Relaxed structures: C2/m In2Si2O7(110) on P63/mmc LaSeF(10-10)

4 cells of In2Si2O7(110) on 3 of LaSeF(10-10), with [001] along [1-21-3]; the film is strained by +4.3% and −2.4% in the plane and −0.8% along its normal. The learned potential PET-MAD placed the film on the substrate, for up to three pairs of terminations. DFT then relaxed up to 6 Å on each side of the interface, with the rest of the substrate held and the rest of the film rigid, and the same atoms of each slab alone.

The interface (30 F, 32 In, 30 La, 112 O, 30 Se and 32 Si atoms), relaxed in r2SCAN+rVV10:
266
Lattice="4.2054 8.193 0 -8.4107 8.193 0 0 0 53.76" pbc="T T F"
F 0 2.047 6.924
F -4.205 10.24 6.924
F 0 10.24 6.924
La -2.103 2.048 8.136
La -6.308 10.241 8.136
La -2.103 10.241 8.136
Se -4.205 4.127 9.291
Se 0.001 4.127 9.291
Se -4.205 8.161 9.292
Se 0 8.161 9.292
Se -4.205 12.32 9.291
Se -4.205 16.354 9.292
F -2.101 2.046 10.494
La -2.103 6.142 10.486
La 2.102 6.142 10.486
F -6.307 10.239 10.494
F -2.101 10.239 10.494
La -2.103 14.335 10.486
La 0.001 2.049 11.703
F -4.204 6.142 11.727
F 0.001 6.142 11.727
La -4.204 10.242 11.703
La 0.002 10.242 11.703
F -4.204 14.335 11.727
Se -2.106 4.101 12.926
Se 2.099 4.101 12.926
Se -6.312 8.185 12.925
Se -2.106 8.185 12.925
Se 2.099 8.185 12.925
Se -2.106 12.294 12.926
F 0 2.048 14.14
La -4.205 6.145 14.14
La 0 6.145 14.14
F -4.205 10.241 14.14
F 0 10.241 14.14
La -4.205 14.338 14.14
La -2.103 2.048 15.354
F -6.308 6.145 15.354
F -2.103 6.145 15.354
F 2.103 6.145 15.354
La -6.308 10.241 15.354
La -2.103 10.241 15.354
Se 0 0 16.568
Se -4.205 4.096 16.568
Se 0 4.096 16.568
Se -4.205 8.193 16.568
Se 0 8.193 16.568
Se -4.205 12.289 16.568
F -2.103 2.048 17.782
La -6.308 6.145 17.782
La -2.103 6.145 17.782
La 2.103 6.145 17.782
F -6.308 10.241 17.782
F -2.103 10.241 17.782
La 0 2.048 18.996
F -4.205 6.145 18.996
F 0 6.145 18.996
La -4.205 10.241 18.996
La 0 10.241 18.996
F -4.205 14.338 18.996
Se -2.09 4.078 20.203
Se -6.332 8.233 20.215
Se -2.108 8.186 20.223
Se -6.325 12.254 20.179
Se -2.087 12.255 20.186
Se 2.127 8.204 20.251
La -4.135 6.086 21.432
La -0.021 6.223 21.384
F -4.202 10.231 21.434
F 0.021 10.208 21.42
La -4.242 14.265 21.404
F -0.019 2.278 21.633
F -6.271 6.13 22.482
F 1.963 5.879 22.616
F -1.99 5.956 22.698
La -6.277 10.184 22.662
La -2.074 10.248 22.654
La 2.045 10.175 22.763
Se -4.185 16.314 23.661
Se -0.058 8.154 23.836
Se -0.004 12.26 23.809
Se -4.191 8.226 23.895
Se -4.119 12.25 23.866
Se -0.101 3.719 24.816
La -6.379 6.269 24.812
La 2.098 5.971 25.052
La -2.145 6.131 25.151
F -4.484 6.046 26.207
F 2.744 7.851 26.217
F 0.432 6.565 26.737
O -5.572 13.189 26.904
O 0.534 1.338 27.189
O -6.908 6.935 27.203
O -2.542 7.522 27.192
O -1.796 5.009 27.322
O -0.976 11.739 27.289
O 0.619 9.523 27.371
In -0.176 3.27 27.53
O -4.647 10.761 27.458
In 1.636 7.866 27.927
In -3.318 9.337 27.856
In -5.547 5.449 27.963
Si -7.58 8.227 28.058
Si -5.331 12.107 28.056
Si -2.308 6.25 28.231
Si -0.289 10.574 28.17
O 1.593 3.668 28.784
O 3.642 7.816 28.868
O -1.563 9.819 28.931
O -3.741 5.972 28.977
O -6.466 8.518 29.218
O -4.391 12.763 29.226
O -1.277 6.697 29.363
O 0.622 11.142 29.398
O -0.883 2.953 29.587
O 1.297 6.991 29.768
O -3.915 8.919 29.799
O -1.863 13.143 29.862
Si -2.303 2.746 30.387
Si -5.415 8.751 30.424
Si -0.138 6.747 30.502
Si -3.357 12.88 30.46
In 1.017 3.43 30.84
In 3.153 7.55 30.906
In -4.2 5.479 30.973
In -2.105 9.576 30.95
O 1.928 9.474 31.128
O -0.077 5.312 31.254
O -5.369 7.38 31.3
O -5.909 10.061 31.286
O -3.282 11.465 31.259
O -2.703 3.954 31.428
O -0.644 7.989 31.439
O -3.845 14.144 31.38
O -2.887 6.365 32.43
O -8.144 8.413 32.43
O -0.784 10.461 32.43
O -6.041 12.509 32.43
O -0.309 2.889 32.454
O 1.793 6.985 32.454
O -3.463 9.034 32.454
O -1.361 13.13 32.454
In -1.409 4.784 32.849
In -6.666 6.833 32.849
In 0.694 8.881 32.849
In -4.563 10.929 32.849
Si -0.241 1.509 33.31
Si 1.861 5.606 33.31
Si -3.395 7.654 33.31
Si -1.293 11.751 33.31
O 0.431 5.334 34.05
O -4.825 7.382 34.05
O 2.534 9.43 34.05
O -2.723 11.479 34.05
O 0.868 1.743 34.453
O 2.971 5.839 34.453
O -2.286 7.888 34.453
O -0.183 11.984 34.453
O -1.842 4.292 34.846
O 0.261 8.389 34.846
O -4.996 10.437 34.846
O -2.894 14.534 34.846
Si -3.272 4.023 35.589
Si -1.169 8.12 35.589
Si -6.426 10.168 35.589
Si -4.323 14.264 35.589
In -0.003 4.844 36.048
In -5.26 6.893 36.048
In 2.099 8.941 36.048
In -3.157 10.989 36.048
O -1.1 6.74 36.445
O -6.357 8.789 36.445
O 1.002 10.837 36.445
O -4.254 12.885 36.445
O 1.477 3.264 36.468
O -3.78 5.313 36.468
O 3.58 7.361 36.468
O -1.677 9.409 36.468
O -0.775 1.607 37.566
O -1.351 4.276 37.59
O 1.327 5.703 37.566
O -3.929 7.751 37.566
O 0.751 8.372 37.59
O -4.505 10.42 37.59
O -1.827 11.848 37.566
O -2.403 14.517 37.59
In -2.451 6.171 37.984
In -7.708 8.22 37.984
In -0.349 10.268 37.984
In -5.605 12.316 37.984
Si -1.283 2.896 38.446
Si 0.819 6.992 38.446
Si -4.437 9.041 38.446
Si -2.335 13.137 38.446
O -0.611 6.72 39.185
O -5.867 8.769 39.185
O 1.492 10.817 39.185
O -3.765 12.865 39.185
O -0.174 3.129 39.589
O 1.929 7.226 39.589
O -3.328 9.274 39.589
O -1.225 13.371 39.589
O -2.884 5.679 39.981
O -0.782 9.776 39.981
O -6.038 11.824 39.981
O -3.936 15.92 39.981
Si 0.943 3.361 40.724
Si -4.314 5.41 40.724
Si 3.046 7.458 40.724
Si -2.211 9.506 40.724
In -1.046 6.231 41.184
In -6.302 8.279 41.184
In 1.057 10.328 41.184
In -4.2 12.376 41.184
O 1.012 1.982 41.58
O 0.435 4.651 41.603
O 3.114 6.079 41.58
O -4.822 6.699 41.603
O -2.142 8.127 41.58
O 2.538 8.748 41.603
O -2.719 10.796 41.603
O -0.04 12.223 41.58
O -1.805 3.003 42.631
O 0.298 7.099 42.631
O -4.959 9.148 42.631
O -2.856 13.244 42.631
O -2.311 5.687 42.809
O -7.568 7.736 42.809
O -0.209 9.784 42.809
O -5.465 11.832 42.809
In -0.354 1.429 43.119
In 1.749 5.525 43.119
In -3.508 7.573 43.119
In -1.405 11.67 43.119
Si -2.275 4.253 43.579
Si -0.172 8.35 43.579
Si -5.428 10.398 43.579
Si -3.326 14.495 43.579
O -3.754 4.062 44.242
O -1.651 8.159 44.242
O -6.908 10.207 44.242
O -4.805 14.304 44.242
O -1.157 4.238 44.747
O -6.414 6.286 44.747
O 0.946 8.334 44.747
O -4.311 10.383 44.747
O -0.895 1.197 45.185
O 1.208 5.294 45.185
O -4.049 7.342 45.185
O -1.946 11.438 45.185
Si -0.202 4.801 45.942
Si -5.459 6.849 45.942
Si 1.9 8.897 45.942
Si -3.357 10.946 45.942
In -2.202 7.761 46.196
In -7.459 9.809 46.196
In -0.099 11.857 46.196
In -5.356 13.906 46.196
O -1.016 6.062 46.621
O -6.273 8.11 46.621
O 1.087 10.159 46.621
O -4.17 12.207 46.621
O 0.302 3.52 46.846
O -4.954 5.569 46.846
O 2.405 7.617 46.846
O -2.852 9.665 46.846

The strained slab of C2/m In2Si2O7(110) alone (32 In, 112 O and 32 Si atoms), relaxed in r2SCAN+rVV10:
176
Lattice="4.2054 8.193 0 -8.4107 8.193 0 0 0 33.6" pbc="T T F"
O 0.39 1.345 6.981
O 2.492 5.441 6.98
O -2.764 7.49 6.98
O -0.661 11.586 6.98
O -1.431 4.949 7.212
O -6.688 6.997 7.212
O 0.671 9.045 7.212
O -4.585 11.093 7.212
In -0.252 3.247 7.62
In 1.851 7.344 7.62
In -3.406 9.392 7.619
In -1.303 13.489 7.62
Si -2.256 6.209 7.883
Si -7.513 8.257 7.883
Si -0.154 10.305 7.883
Si -5.41 12.353 7.883
O 1.587 3.667 8.636
O -3.669 5.715 8.636
O 3.69 7.764 8.636
O -1.567 9.812 8.636
O -1.316 6.775 9.088
O -6.573 8.823 9.088
O 0.786 10.871 9.088
O -4.47 12.92 9.088
O -0.81 2.847 9.568
O 1.292 6.944 9.568
O -3.964 8.992 9.568
O -1.862 13.089 9.568
Si -2.289 2.658 10.24
Si -0.186 6.754 10.24
Si -5.442 8.803 10.24
Si -3.34 12.899 10.24
In 1.049 3.432 10.7
In -4.208 5.481 10.7
In 3.151 7.529 10.7
In -2.105 9.577 10.7
O -0.143 5.32 11.011
O -5.399 7.368 11.012
O 1.96 9.416 11.011
O -3.297 11.464 11.011
O -2.753 3.909 11.193
O -0.65 8.006 11.193
O -5.907 10.054 11.193
O -3.804 14.151 11.193
O -0.312 2.883 12.239
O -2.89 6.359 12.216
O 1.79 6.98 12.239
O -8.147 8.407 12.216
O -3.466 9.028 12.239
O -0.788 10.456 12.216
O -6.044 12.504 12.216
O -1.364 13.124 12.239
In -1.412 4.779 12.634
In -6.669 6.827 12.634
In 0.69 8.875 12.634
In -4.566 10.924 12.634
Si -0.244 1.504 13.095
Si 1.858 5.6 13.095
Si -3.398 7.648 13.095
Si -1.296 11.745 13.095
O 0.428 5.328 13.835
O -4.828 7.376 13.835
O 2.531 9.425 13.835
O -2.726 11.473 13.835
O 0.865 1.737 14.238
O 2.968 5.834 14.238
O -2.289 7.882 14.238
O -0.186 11.979 14.238
O -1.845 4.287 14.631
O 0.258 8.383 14.631
O -4.999 10.432 14.631
O -2.897 14.528 14.631
Si -3.275 4.017 15.374
Si -1.172 8.114 15.374
Si -6.428 10.162 15.374
Si -4.326 14.259 15.374
In -0.006 4.839 15.833
In -5.263 6.887 15.833
In 2.096 8.935 15.833
In -3.16 10.984 15.833
O -1.103 6.735 16.23
O -6.36 8.783 16.23
O 0.999 10.831 16.23
O -4.257 12.879 16.23
O 1.474 3.259 16.253
O -3.783 5.307 16.253
O 3.577 7.355 16.253
O -1.68 9.404 16.253
O -0.778 1.601 17.351
O -1.354 4.27 17.375
O 1.324 5.697 17.351
O -3.932 7.746 17.351
O 0.748 8.366 17.375
O -4.508 10.415 17.375
O -1.83 11.842 17.351
O -2.406 14.511 17.375
In -2.454 6.166 17.77
In -7.711 8.214 17.77
In -0.352 10.262 17.77
In -5.608 12.31 17.77
Si -1.286 2.89 18.231
Si 0.816 6.987 18.231
Si -4.44 9.035 18.231
Si -2.338 13.132 18.231
O -0.614 6.715 18.971
O -5.87 8.763 18.971
O 1.489 10.811 18.971
O -3.768 12.86 18.971
O -0.177 3.124 19.374
O 1.926 7.22 19.374
O -3.331 9.269 19.374
O -1.228 13.365 19.374
O -2.887 5.673 19.767
O -0.785 9.77 19.767
O -6.041 11.818 19.767
O -3.939 15.915 19.767
Si 0.94 3.356 20.51
Si -4.317 5.404 20.51
Si 3.043 7.452 20.51
Si -2.214 9.501 20.51
In -1.049 6.225 20.969
In -6.305 8.274 20.969
In 1.054 10.322 20.969
In -4.202 12.37 20.969
O 1.009 1.977 21.366
O 0.432 4.645 21.389
O 3.111 6.073 21.366
O -4.825 6.694 21.389
O -2.145 8.121 21.366
O 2.535 8.742 21.389
O -2.722 10.79 21.389
O -0.043 12.218 21.366
O -1.808 2.997 22.416
O 0.295 7.094 22.416
O -4.962 9.142 22.416
O -2.859 13.239 22.416
O -2.314 5.682 22.595
O -7.571 7.73 22.595
O -0.211 9.778 22.595
O -5.468 11.827 22.595
In -0.357 1.423 22.905
In 1.746 5.519 22.905
In -3.511 7.568 22.905
In -1.408 11.664 22.905
Si -2.277 4.248 23.364
Si -0.175 8.344 23.364
Si -5.431 10.393 23.364
Si -3.329 14.489 23.364
O -3.757 4.057 24.028
O -1.654 8.153 24.028
O -6.911 10.202 24.028
O -4.808 14.298 24.028
O -1.16 4.232 24.532
O -6.417 6.281 24.532
O 0.943 8.329 24.532
O -4.314 10.377 24.532
O -0.898 1.192 24.971
O 1.205 5.288 24.971
O -4.052 7.336 24.971
O -1.95 11.433 24.971
Si -0.206 4.795 25.727
Si -5.462 6.844 25.727
Si 1.897 8.892 25.727
Si -3.36 10.94 25.727
In -2.205 7.755 25.981
In -7.462 9.804 25.981
In -0.102 11.852 25.981
In -5.359 13.9 25.981
O -1.019 6.056 26.407
O -6.276 8.105 26.407
O 1.084 10.153 26.407
O -4.173 12.201 26.407
O 0.299 3.515 26.631
O -4.957 5.563 26.631
O 2.402 7.611 26.631
O -2.855 9.66 26.631
